Relaxed surfaces of PbY8Ta3O21 (C2)

Miller indices refer to the conventional cell with roughly a = 10.5 Å, b = 22.6 Å, c = 7.4 Å, beta = 90.1°. A slab's termination, or an adsorbate's site, needn't be the most stable one. Unless it was free, the lattice is the bulk crystal's, which may come from another functional.

A (11-1) slab (84 O, 4 Pb, 12 Ta and 32 Y atoms), relaxed in r2SCAN with the first 55 atoms held:
132
Lattice="12.4854 0 0 -4.4089 12.0876 0 0 0 28.2463" pbc="T T F"
O 0.702 5.665 11.752
Y 0.93 0.305 11.867
O 4.382 3.315 11.857
Ta -1.064 6.426 11.927
O 6.148 9.577 12.032
O 9.447 6.906 12.12
O 11.046 0.443 12.236
O 1.806 9.863 12.303
O 6.556 1.371 12.426
Y 1.998 3.94 12.412
Y -0.349 10.29 12.52
O -2.598 10.406 12.474
O -0.461 8.051 12.779
Ta 4.575 1.635 12.907
O 4.99 7.4 12.934
Y 2.702 7.8 13.002
O 7.493 4.904 13.262
Y 5.171 5.159 13.258
O 10.949 2.975 13.517
O 3.033 5.53 13.54
Y 2.833 11.388 13.488
O 2.857 2.016 13.594
O 7.617 8.176 13.749
Pb 7.732 2.786 13.808
O -1.289 5.792 13.792
Ta 5.878 8.958 13.908
O 4.966 0.027 14.014
O 3.91 9.474 14.067
O 0.565 0.477 14.161
O 5.472 2.949 14.209
Y 8.903 6.386 14.392
Y 10.926 0.779 14.469
O 8.593 0.896 14.531
O 1.012 3.883 14.461
O 6.458 10.586 14.729
Ta -0.956 4.172 14.892
Pb -3.077 10.246 14.915
O -0.338 9.882 14.979
O 1.9 7.541 15.149
Y -0.407 7.635 15.184
Y 1.617 1.847 15.49
O 5.11 5.409 15.498
O 9.789 4.522 15.604
O -2.535 7.846 15.606
O 2.255 10.936 15.747
Y 2.268 5.347 15.811
O 5.543 8.316 15.765
Ta 0.312 11.482 15.882
O -0.715 2.517 15.965
O 7.496 2.891 16.026
O 2.915 0.098 16.085
O -0.059 5.506 16.14
O 7.729 6.338 16.325
Y 3.233 8.94 16.293
Y 5.277 3.205 16.464
O -1.425 7.62 7.62
O -1.202 10.558 7.984
O 0.34 4.883 8.579
Y -1.643 5.694 8.638
O 1.153 8.457 8.713
Y -3.316 10.771 8.736
Ta -0.755 8.862 8.843
O 4.127 2.443 8.868
O 8.958 4.826 8.902
Pb 1.389 2.894 9.05
Y 4.134 0.123 9.361
O 1.919 12.038 9.492
O 4.897 9.915 9.698
O 1.883 0.295 9.752
O 4.861 5.698 9.777
Y 1.523 6.379 9.759
O -2.619 9.08 9.751
O 9.858 0.903 9.902
Ta 4.682 3.852 9.978
O -0.7 7.183 10.126
Y 2.285 9.933 10.137
O 6.521 3.466 10.195
O 2.629 4.353 10.204
O -0.027 10.136 10.328
O 7.67 10.888 10.331
Y 7.625 1.402 10.458
O 7.236 7.149 10.617
Y 5.218 7.826 10.594
O 2.961 7.777 10.796
Ta 5.726 11.289 10.783
O 10.659 4.84 10.937
Y 8.23 5.133 10.885
O 0.601 2.468 11.246
Y 10.811 2.578 11.354
Y 8.405 8.758 11.523
O 3.957 0.46 11.564
O 3.989 11.552 11.596
O 8.705 2.895 11.839
O 2.95 3.25 16.615
O 10.586 0.318 16.829
O 5.442 1.001 16.788
Y 8.207 0.621 16.942
Y 6.426 10.122 16.949
O 8.709 10.118 17.029
Ta 5.855 6.67 17.145
O 3.845 6.903 17.11
Y 8.561 4.395 17.406
O -0.384 7.904 17.402
O 4.39 10.459 17.55
O 0.634 0.986 17.725
Ta 11.442 1.963 17.739
Y 9.217 7.88 17.691
O -0.041 10.779 17.685
O 6.343 4.781 17.866
O 9.599 2.419 18.017
O 6.897 8.117 17.959
O 1.784 5.292 18.058
Y -2.254 11.411 18.154
Y -0.387 5.78 18.347
O 9.891 5.913 18.312
O 2.128 8.827 18.304
O -0.207 3.393 18.661
O 4.836 2.871 18.773
Y 2.418 3.106 18.786
O 7.275 0.335 18.894
Y 5.112 0.554 19.009
Ta 0.11 9.011 18.974
O 5.163 6.503 19.136
Y 2.835 6.754 19.122
O -1.819 9.339 19.101
O 2.954 0.966 19.267
Ta 5.273 4.58 19.645
Pb 3.258 10.407 19.633
O 0.514 7.337 19.816
O 0.862 10.477 20.027
O 3.399 4.692 20.119
O 6.355 4.293 20.988

A (100) slab (84 O, 4 Pb, 12 Ta and 32 Y atoms), relaxed in r2SCAN with the first 54 atoms held:
132
Lattice="7.448 0 0 0 22.659 0 0 0 28.2125" pbc="T T F"
O 1.864 0.028 12.202
O 1.863 7.573 12.167
O 1.861 15.078 12.178
O 7.162 1.452 12.808
O 3.915 1.566 12.768
O 1.872 3.749 12.835
O 7.286 5.944 12.757
O 3.866 9.225 12.763
O 1.733 11.365 12.792
O 3.952 13.478 12.765
O 7.23 13.601 12.773
O 7.241 21.213 12.783
O 5.545 3.803 12.944
O 4.053 6.337 12.868
O 7.101 8.801 12.863
O 5.764 11.313 12.897
O 3.997 16.379 12.858
O 7.141 16.442 12.861
O 1.701 18.905 12.934
O 4.079 21.373 12.862
O 5.745 18.884 13.04
Y 1.832 1.78 13.914
Y 1.902 5.802 13.891
Y 1.756 9.302 13.891
Y 1.894 13.389 13.948
Y 1.809 16.891 13.937
Y 1.909 20.882 13.94
Y 5.551 2.06 14.265
Y 5.636 5.561 14.276
Y 5.536 9.552 14.272
Y 5.612 13.109 14.298
Y 5.542 17.132 14.321
Y 5.688 20.632 14.322
O 1.699 7.554 15.172
O 5.744 7.575 15.278
O 1.9 15.133 15.269
O 3.391 17.666 15.345
O 0.343 20.131 15.35
O 1.68 22.642 15.316
O 5.711 0.036 15.42
O 3.492 2.149 15.448
O 0.214 2.271 15.439
O 3.447 5.049 15.354
O 0.304 5.112 15.352
O 0.204 9.883 15.43
O 3.366 10.043 15.351
O 0.283 12.781 15.404
O 3.529 12.895 15.445
O 5.572 15.078 15.377
O 3.578 20.555 15.449
O 0.159 17.273 15.456
O 5.584 3.748 16.035
O 5.58 11.358 16.01
O 5.581 18.903 16.046
O 5.632 0.041 7.97
O 5.603 7.546 7.994
O 5.69 15.121 7.982
Y 5.615 1.673 9.222
Y 5.741 9.167 9.237
Y 5.622 13.479 9.191
Y 5.571 21.066 9.214
Y 5.494 5.919 9.26
Y 5.611 16.75 9.251
O 5.766 18.904 9.94
O 5.525 3.787 10.091
O 0.288 8.895 10.138
O 5.817 11.334 10.125
O 3.542 21.276 10.13
O 0.185 1.614 10.218
O 3.616 1.632 10.246
O 3.487 6.158 10.216
O 3.731 9.286 10.242
O 3.669 13.405 10.219
O 0.223 13.5 10.229
O 3.589 16.436 10.155
O 0.217 16.611 10.175
O 0.14 21.157 10.244
O 0.048 5.874 10.253
O 5.602 0.054 10.863
O 5.588 7.567 10.861
O 5.629 15.046 10.866
Ta 0.069 0.109 11.394
Ta 0.053 7.531 11.416
Ta 3.677 7.621 11.406
Ta 3.689 14.992 11.408
Ta 0.064 15.25 11.433
Ta 3.684 22.638 11.412
Pb 3.827 18.712 11.531
Y 3.815 3.467 11.566
Y 7.302 3.992 11.563
Y 3.918 11.209 11.554
Pb 7.401 11.792 11.576
Y 7.354 19.28 11.578
Pb 0.043 0.462 16.637
Y 0.09 7.951 16.634
Y 3.629 14.797 16.646
Y 0.143 15.322 16.65
Pb 3.617 7.383 16.682
Y 3.526 22.538 16.659
Ta 3.755 3.662 16.805
Ta 7.38 3.921 16.779
Ta 3.761 11.309 16.8
Ta 7.375 11.438 16.819
Ta 7.391 18.861 16.797
Ta 3.767 18.951 16.807
O 1.816 3.717 17.346
O 1.843 11.384 17.35
O 1.856 18.897 17.352
O 3.775 2.076 17.994
O 7.222 2.17 17.984
O 7.228 5.282 18.037
O 7.304 9.828 17.969
O 7.259 12.943 17.995
O 3.828 12.962 17.966
O 7.397 17.203 17.96
O 3.957 17.487 17.997
O 3.713 20.615 17.97
O 1.628 0.005 18.087
O 3.855 5.106 18.057
O 3.903 9.946 18.082
O 1.92 15.116 18.122
O 7.156 20.225 18.075
O 1.679 7.575 18.273
Y 1.823 2.149 19.021
Y 1.833 5.42 18.961
Y 1.873 9.737 18.999
Y 1.829 13.003 18.99
Y 1.951 17.249 18.953
Y 1.704 20.497 18.976
O 1.754 3.791 20.23
O 1.813 11.37 20.242
O 1.841 18.876 20.218

A (11-1) slab (84 O, 4 Pb, 12 Ta and 32 Y atoms), relaxed in r2SCAN with the first 55 atoms held:
132
Lattice="12.4854 0 0 -4.4089 12.0876 0 0 0 27.7265" pbc="T T F"
O 4.015 0.423 11.571
Y 8.516 8.904 11.563
O 3.997 11.541 11.562
O 8.685 2.943 11.795
O 0.702 5.665 11.752
Y 0.93 0.305 11.867
O 4.382 3.315 11.857
Ta -1.064 6.426 11.927
O 6.148 9.577 12.032
O 9.447 6.906 12.12
O 11.046 0.443 12.236
O 1.806 9.863 12.303
O 6.556 1.371 12.426
Y 1.998 3.94 12.412
Y -0.349 10.29 12.52
O -2.598 10.406 12.474
O -0.461 8.051 12.779
Ta 4.575 1.635 12.907
O 4.99 7.4 12.934
Y 2.702 7.8 13.002
O 7.493 4.904 13.262
Y 5.171 5.159 13.258
O 10.949 2.975 13.517
O 3.033 5.53 13.54
Y 2.833 11.388 13.488
O 2.857 2.016 13.594
O 7.617 8.176 13.749
Pb 7.732 2.786 13.808
O -1.289 5.792 13.792
Ta 5.878 8.958 13.908
O 4.966 0.027 14.014
O 3.91 9.474 14.067
O 0.565 0.477 14.161
O 5.472 2.949 14.209
Y 8.903 6.386 14.392
Y 10.926 0.779 14.469
O 8.593 0.896 14.531
O 1.012 3.883 14.461
O 6.458 10.586 14.729
Ta -0.956 4.172 14.892
Pb -3.077 10.246 14.915
O -0.338 9.882 14.979
O 1.9 7.541 15.149
Y -0.407 7.635 15.184
Y 1.617 1.847 15.49
O 5.11 5.409 15.498
O 9.789 4.522 15.604
O -2.535 7.846 15.606
O 2.255 10.936 15.747
Y 2.268 5.347 15.811
O 5.543 8.316 15.765
Ta 0.312 11.482 15.882
O -0.715 2.517 15.965
O 2.915 0.098 16.085
O -0.059 5.506 16.14
O -1.373 7.426 7.675
O -1.244 10.501 7.954
O 0.808 5.019 8.383
Y -1.507 5.309 8.685
O 1.13 8.496 8.727
Y -3.346 10.782 8.702
Ta -0.829 8.771 8.803
O 3.411 2.567 8.911
O -0.786 2.958 9.046
O 8.962 4.884 8.952
Pb 1.294 3.074 9.193
Y 4.094 0.05 9.356
O 1.891 11.961 9.446
O 1.838 0.347 9.678
O 6.058 2.816 9.692
O -2.623 9.095 9.724
O 4.972 9.907 9.672
Y 1.515 6.516 9.777
O 9.803 0.846 9.862
Ta 4.565 3.837 10.033
O -0.702 7.132 10.126
Y 2.259 9.92 10.112
O 2.701 4.599 10.312
O -0.072 10.125 10.333
Y 7.613 1.328 10.403
O 7.71 10.91 10.376
O 5.327 5.492 10.488
O 7.362 7.368 10.506
Y 5.334 7.874 10.666
Y 8.276 5.344 10.849
O 3.044 7.797 10.797
Ta 5.74 11.292 10.754
O 10.674 4.845 11.014
Y 10.828 2.585 11.168
O 0.736 2.476 11.325
O 7.461 2.881 16.135
O 7.684 6.216 16.244
Y 3.228 8.962 16.307
Y 5.263 3.281 16.421
O 2.968 3.269 16.597
O 5.479 1.019 16.842
Y 7.952 0.634 16.9
Ta 5.933 6.726 16.898
Y 6.477 10.085 17.016
O 10.837 0.247 17.081
O 8.654 10.075 17.323
Y 8.582 4.434 17.414
O 4.046 6.966 17.49
O -0.53 7.891 17.464
O 4.381 10.498 17.512
O 0.883 1.251 17.656
Ta 11.429 1.969 17.732
Y 9.486 7.977 17.742
O -0.042 10.782 17.702
O 9.64 2.491 17.956
O 6.8 7.984 18.033
O 6.266 4.988 18.056
Y -2.284 11.423 18.129
O 1.846 5.215 18.234
O 2.075 8.856 18.263
Y -0.387 5.74 18.362
O 9.912 5.902 18.355
Y 2.174 2.866 18.641
O -0.193 3.351 18.778
O 7.248 0.353 18.93
O 4.604 2.925 18.961
Ta 0.113 9.051 19.003
Y 5.072 0.494 19.084
Y 2.71 6.854 19.233
O -1.777 9.394 19.202
O 2.935 0.891 19.372
Pb 3.324 10.433 19.606
Ta 5.418 4.452 19.723
O 0.518 7.349 19.83
O 0.875 10.481 20.068
O 4.146 5.648 20.375
O 6.643 3.956 20.87

A (111) slab (84 O, 4 Pb, 12 Ta and 32 Y atoms), relaxed in r2SCAN with the first 55 atoms held:
132
Lattice="12.4854 0 0 4.4103 12.09 0 0 0 28.2608" pbc="T T F"
Y 4.004 2.212 11.772
O 13.858 5.361 11.801
O 1.876 1.751 11.874
Y 6.029 7.898 11.945
O 9.401 4.452 12.085
O 10.968 10.986 12.222
O 9.954 1.484 12.292
Ta 8.986 10.456 12.362
Y 7.113 4.29 12.457
O 3.697 7.276 12.482
O 12.028 3.474 12.642
O 7.269 9.698 12.566
Y 7.645 0.821 12.771
O 3.95 4.446 12.755
O 11.908 7.126 12.83
Y 9.688 6.626 13.029
O 7.448 6.482 13.092
O 9.884 8.875 13.324
Pb 12.143 9.304 13.263
Ta 10.289 3.131 13.363
O 15.361 9.541 13.516
O 5.003 11.698 13.551
O 8.321 2.853 13.825
Y 15.272 11.761 13.766
Y 12.927 5.42 13.875
O 13.096 11.221 13.9
O 4.073 1.869 14.001
O 5.424 8.406 14.169
O 8.794 11.07 14.245
Ta 3.455 7.919 14.346
Pb 1.334 1.843 14.37
O 10.559 4.803 14.415
O 14.201 7.143 14.514
O 6.217 4.471 14.628
O 10.869 1.942 14.745
Y 6.409 10.381 14.719
O 6.666 0.87 14.84
Y 4.062 4.158 14.989
O 1.813 4.174 15.113
Ta 4.723 0.607 15.337
O 4.353 6.386 15.34
Y 6.679 6.743 15.266
O 9.522 7.032 15.401
O 11.904 9.324 15.449
Y 9.582 9.267 15.698
Y 7.244 2.954 15.823
O 2.917 0.241 15.971
O 7.445 8.904 15.99
O 14.935 11.604 16.009
O 12.14 6.006 16.103
O 15.608 8.596 16.184
Ta 10.227 5.449 16.278
Y 12.527 11.459 16.305
O 4.968 2.268 16.401
O 8.408 4.787 16.434
O 2.892 3.339 7.256
O 5.859 3.771 8.107
O 8.523 9.486 8.215
O 8.782 6.357 8.456
Ta 3.98 3.633 8.59
Pb 6.08 9.413 8.644
O 4.093 5.555 9.097
Y 6.417 5.805 9.138
O 11.161 8.367 9.088
O 6.431 0.042 9.168
Ta 9.228 8.032 9.274
Y 8.682 11.635 9.279
Y 6.844 2.226 9.435
O 6.529 11.4 9.405
O 4.45 1.915 9.46
O 9.275 2.303 9.728
O 13.641 11.585 9.804
Y 9.659 4.77 9.888
O 11.844 4.883 9.876
O 12.105 1.374 10.039
O 7.227 7.837 9.99
Y 11.711 10.358 9.967
O 7.474 4.347 10.199
O 2.91 3.827 10.346
O 14.831 7.163 10.297
Ta 10.329 0.868 10.43
Y 12.488 6.862 10.618
O 9.397 9.756 10.571
O 4.91 9.471 10.742
Y 13.199 3.415 10.753
O 9.882 6.872 10.825
Ta 3.384 5.703 11.089
O 5.397 5.894 11.14
Y 5.352 11.78 11.206
O 13.028 9.12 11.347
Y 15.317 9.147 11.313
O 15.62 11.447 11.513
O 8.484 12.083 11.519
O 6.383 2.224 11.645
O 13.053 1.915 16.437
O 5.154 10.697 16.492
O 9.938 11.452 16.623
Y 13.34 7.79 16.656
Y 10.887 1.56 16.923
O 8.637 1.498 17.031
O 10.979 3.853 17.23
Y 13.517 4.169 17.356
Ta 15.977 10.317 17.416
O 6.301 6.793 17.468
O 14.476 6.19 17.62
Y 4.041 6.851 17.615
Y 1.642 0.402 17.79
O 9.285 9.126 17.908
O 14.095 9.807 17.914
O 2.753 2.483 17.997
O 6.626 3.373 18.07
O 9.91 6.191 18.09
Y 6.987 8.918 18.147
Ta 4.591 2.853 18.249
O 16.265 11.998 18.329
O 4.381 4.71 18.405
O 11.84 8.127 18.402
Y 7.705 5.394 18.508
O 4.432 8.983 18.464
O 11.836 11.382 18.501
O 7.346 11.039 18.745
Y 9.565 11.199 18.824
Pb 7.862 1.895 19.212
O 12.72 3.716 19.28
O 5.119 1.43 19.354
Ta 10.025 7.87 19.381
Y 10.88 4.683 19.548
Y 12.6 9.746 19.491
O 8.116 7.467 19.561
O 8.91 3.891 19.666
O 10.474 9.559 20.241
O 10.754 6.618 20.564

A (130) slab (84 O, 4 Pb, 12 Ta and 32 Y atoms), relaxed in r2SCAN with the first 55 atoms held:
132
Lattice="7.448 0 0 -0.0035 19.3935 0 0 0 27.6972" pbc="T T F"
O 7.138 10.261 11.568
O 7.097 16.676 11.64
Ta 7.446 1.933 11.798
Y 1.831 4.911 11.823
Y 5.549 5.359 11.801
Ta 7.444 8.41 11.781
Y 1.806 11.397 11.832
Ta 3.719 14.879 11.775
Y 1.753 17.803 11.834
Ta 3.722 1.893 11.854
Ta 3.72 8.316 11.912
Y 5.54 11.85 11.861
Ta 7.443 14.81 11.872
Y 5.532 18.259 11.854
O 3.389 12.993 12.025
O 3.366 0.028 12.086
O 1.863 2.498 12.245
O 1.86 15.394 12.23
O 0.204 -0.002 12.262
O 0.213 6.436 12.315
O 1.858 8.91 12.276
O 3.491 6.371 12.419
O 0.156 12.853 12.409
O 4.05 15.24 13.643
O 4.078 2.266 13.697
O 7.24 2.108 13.78
O 7.228 8.53 13.823
O 3.95 8.452 13.917
O 7.282 14.921 13.898
O 1.898 11.451 14.037
O 1.695 17.822 14.001
O 5.74 17.921 14.046
O 1.679 4.999 14.1
O 5.71 5.115 14.118
O 5.57 11.507 14.145
Pb 7.444 6.377 14.605
Y 1.907 2.854 14.725
Y 1.891 9.36 14.681
Y 1.899 15.759 14.675
Y 7.442 19.273 14.651
Y 7.443 12.734 14.755
Y 3.72 6.131 14.948
Pb 3.718 19.014 15.012
Y 5.61 9.481 15.112
Y 3.719 12.455 15.143
Y 5.632 15.93 15.095
Y 5.687 3.018 15.151
O 1.731 7.24 15.648
O 1.7 0.883 15.742
O 1.868 13.702 15.725
O 5.541 13.822 15.744
O 5.744 0.957 15.821
O 5.762 7.294 15.752
O 3.577 3.888 15.872
O 3.527 10.287 15.956
O 7.433 12.904 7.72
O 7.419 19.246 7.7
O 1.843 15.983 7.843
O 7.396 6.3 7.878
O 1.672 9.398 7.866
O 1.816 3.054 7.967
O 5.74 9.382 8.097
O 5.65 2.998 8.208
O 5.911 16.084 8.211
Pb 0.215 17.25 8.357
Y 1.797 1.009 8.527
Y 1.74 7.353 8.542
Y 7.418 10.802 8.552
Y 1.775 13.749 8.591
Y 7.439 4.291 8.726
Pb 3.67 10.302 8.753
Y 5.81 1.011 9.006
Y 3.734 3.85 9.045
Y 5.842 7.454 8.98
Y 5.935 13.914 9.001
Y 3.808 16.834 9.03
O 1.892 18.161 9.514
O 1.959 5.281 9.645
O 5.36 5.406 9.594
O 3.678 14.652 9.625
O 5.246 18.411 9.579
O 3.561 1.664 9.738
O 1.705 11.814 9.661
O 5.731 11.922 9.69
O 0.329 1.565 9.926
O 3.476 8.05 9.925
O 0.32 8.062 9.959
O 0.402 14.516 10.01
O 3.926 3.815 11.317
O 7.184 3.822 11.29
O 3.869 16.785 11.254
O 5.6 1.389 11.406
O 5.601 14.318 11.41
O 5.596 7.776 11.455
O 4.014 10.203 11.642
O 0.258 10.372 15.928
O 0.335 3.742 16.033
O 3.537 16.663 15.961
O 0.308 16.757 15.994
O 3.717 6.122 17.106
O 5.648 3.361 17.444
O 5.607 9.75 17.42
O 3.833 12.439 17.397
O 5.625 16.233 17.421
O 3.802 18.963 17.453
Ta 0.09 3.918 17.847
Ta 0.024 10.406 17.772
Ta 0.044 16.864 17.806
Y 1.83 0.526 17.933
Y 5.476 0.941 17.947
Ta 3.782 4.101 17.927
Y 1.779 6.985 17.929
O 7.063 12.298 17.929
Y 5.458 13.911 17.922
Y 5.39 7.224 18.019
Y 1.853 13.449 17.954
O 7.102 18.774 17.982
O 7.126 5.805 18.062
Ta 3.753 10.42 18.104
Ta 3.748 16.918 18.074
O 1.89 4.567 18.306
O 1.82 10.974 18.324
O 3.444 2.215 18.357
O 3.399 8.5 18.406
O 0.287 8.599 18.375
O 0.273 15.041 18.408
O 3.423 14.988 18.402
O 1.833 17.443 18.372
O 0.283 2.161 18.553
O 4.601 5.121 19.199
O 4.607 17.492 19.519
O 4.547 11.011 19.568

A (20-1) slab (126 O, 6 Pb, 18 Ta and 48 Y atoms), relaxed in r2SCAN with the first 81 atoms held:
198
Lattice="14.5375 0 0 3.1212 14.1985 0 0 0 29.1555" pbc="T T F"
O 11.087 4.318 11.94
O 2.497 8.905 12.105
O 8.266 13.825 12.068
O 2.291 1.185 12.778
O 14.015 10.572 12.802
O 8.058 0.001 12.926
O 10.375 1.748 12.875
O 13.734 4.357 12.924
O 8.03 5.776 12.857
O 15.852 6.333 12.901
O 10.32 7.553 12.924
O 5.139 9.19 12.899
O 7.244 11.123 12.882
O 16.243 12.334 12.925
O 4.574 2.906 12.97
Y 15.137 8.459 13.141
Y 6.47 13.269 13.148
Y 6.152 1.17 13.232
Y 9.259 3.724 13.173
Y 12.08 5.893 13.196
Y 3.376 10.594 13.181
O 1.725 3.849 13.59
O 7.592 8.593 13.618
O 13.533 13.348 13.6
O 13.151 7.716 13.899
O 4.454 12.484 14.033
Ta 2.966 2.385 14.105
O 7.355 2.95 14.078
Y 5.735 4.611 14.105
O 4.46 6.55 14.131
Ta 8.782 7.062 14.105
Y 11.522 9.264 14.105
Ta 14.652 11.781 14.105
Pb 17.364 13.961 14.105
O 13.149 1.67 14.176
O 10.359 11.187 14.311
O 4.129 0.859 14.619
O 10.023 5.57 14.591
O 15.942 10.352 14.609
Y 11.072 1.023 15.028
Y 2.463 5.757 14.977
Y 5.625 8.244 15.036
Y 8.349 10.533 15.014
Y 14.348 3.471 15.061
Y 11.512 12.968 15.068
O 3.82 3.844 15.239
O 10.079 3.046 15.31
O 12.419 4.687 15.327
O 1.731 7.87 15.283
O 9.593 8.458 15.286
O 3.934 9.758 15.334
O 7.204 12.479 15.285
O 15.534 13.216 15.284
O 9.589 14.123 15.308
O 1.65 1.983 15.432
O 7.366 6.603 15.352
O 13.334 11.418 15.407
O 9.233 0.527 16.104
O 15.277 5.105 16.141
Y 8.016 2.539 16.249
Ta 10.744 4.732 16.249
Pb 13.775 7.17 16.249
Ta 2.148 9.51 16.249
Y 5.063 11.853 16.249
O 3.486 13.772 16.229
Ta 7.902 14.136 16.249
O 6.598 9.901 16.269
O 6.312 4.16 16.395
O 12.081 9.08 16.358
O 11.846 1.031 17.147
O 3.293 5.827 17.092
O 9.228 10.639 17.067
O 5.13 1.588 17.191
O 14.135 2.808 17.213
O 8.954 4.445 17.189
O 11.059 6.378 17.172
O 5.521 7.589 17.215
O 14.995 9.454 17.216
O 2.774 11.201 17.165
O 6.133 13.811 17.213
O 11.511 12.359 17.26
O 1.164 4.46 8.008
O 7.041 9.153 7.962
O 12.892 13.933 7.959
O 12.818 5.987 8.588
O 6.816 1.11 8.687
O 9.247 3.049 8.691
O 6.438 12.413 8.718
O 15.273 7.754 8.766
O 3.97 10.516 8.753
Y 10.639 1.276 8.966
Y 13.92 4.161 8.971
Y 5.302 8.786 8.991
Y 7.88 10.734 8.987
Y 2.032 5.997 9.072
Y 11.187 13.53 9.057
O 6.339 4.068 9.407
O 12.328 8.854 9.387
O 9.316 12.395 9.38
O 3.585 13.538 9.412
O 12.002 3.045 9.629
Ta 7.476 2.569 9.7
Ta 13.513 7.38 9.679
O 3.548 7.558 9.748
Ta 4.755 12.043 9.689
Pb 10.362 4.48 9.946
O 3.461 1.679 10.018
O 9.424 6.323 9.956
Y 16.461 9.358 9.979
O 15.281 11.185 10.039
Y 7.693 14.015 9.951
O 8.896 1.043 10.406
O 14.736 5.722 10.42
O 6.078 10.435 10.404
Y 13.278 10.512 10.74
Y 1.468 1.058 10.757
Y 4.543 3.434 10.84
Y 7.263 5.736 10.794
Y 10.573 8.177 10.807
Y 16.352 12.924 10.796
O 11.497 0.329 10.859
O 14.733 3.032 10.859
O 2.607 4.702 10.937
O 6.244 7.797 10.901
O 8.567 9.482 10.9
O 12.371 12.65 10.911
O 14.501 8.611 11.025
O 5.73 13.269 11.024
O 8.489 3.789 11.054
O 6.375 2.05 11.161
O 12.344 6.839 11.157
O 3.576 11.485 11.158
O 5.391 5.292 11.836
Ta 6.887 9.514 11.94
O 11.422 9.898 11.888
Ta 9.699 0.103 11.954
O 14.151 0.5 11.998
Y 12.71 2.347 11.956
Ta 15.462 4.72 11.953
Y 4.223 7.235 11.952
Pb 9.988 11.764 11.971
Y 10.275 8.597 17.435
Y 1.301 1.195 17.504
Y 4.357 3.724 17.465
Y 7.163 5.882 17.484
Y 13.022 10.66 17.492
Y 16.088 13.202 17.521
O 11.472 3.805 17.819
O 2.846 8.533 17.821
O 8.638 13.313 17.842
Y 12.537 14.108 18.242
O 8.229 1.797 18.281
Y 15.27 4.479 18.265
Pb 6.549 9.241 18.291
O 5.531 11.115 18.334
O 2.379 3.015 18.381
Ta 3.968 6.953 18.52
Ta 9.762 11.909 18.533
O 14.112 12.38 18.547
Ta 12.57 2.243 18.58
O 14.186 6.401 18.649
O 8.272 7.976 18.562
O 13.82 0.692 18.92
O 5.286 5.523 18.902
Y 12.153 5.623 19.097
Y 15.464 8.159 19.114
O 11.031 10.384 19.058
Y 6.292 1.129 19.33
Y 9.329 3.472 19.433
O 11.282 7.727 19.401
Y 3.53 10.55 19.407
Y 6.568 12.939 19.402
O 13.441 3.719 19.518
O 4.879 8.567 19.53
O 13.557 9.374 19.503
O 10.692 13.398 19.462
O 1.795 0.443 19.612
O 11.001 1.871 19.573
O 5.044 3.064 19.583
O 2.52 6.61 19.629
O 8.335 11.428 19.631
O 7.82 5.401 19.684
O 16.601 12.399 19.711
O 4.487 0.409 20.303
O 10.45 5.208 20.34
O 16.217 9.777 20.324
Ta 6.289 4.364 20.398
Y 14.669 11.228 20.417
Ta 3.378 13.705 20.401
Y 9.42 7.045 20.459
Ta 11.794 9.454 20.524
O 4.592 12.205 20.533
Pb 3.125 2.133 20.625
O 7.485 2.872 20.587
O 12.735 10.737 21.486
O 10.472 8.687 21.594
O 14.381 0.095 21.988
O 5.772 4.914 21.968
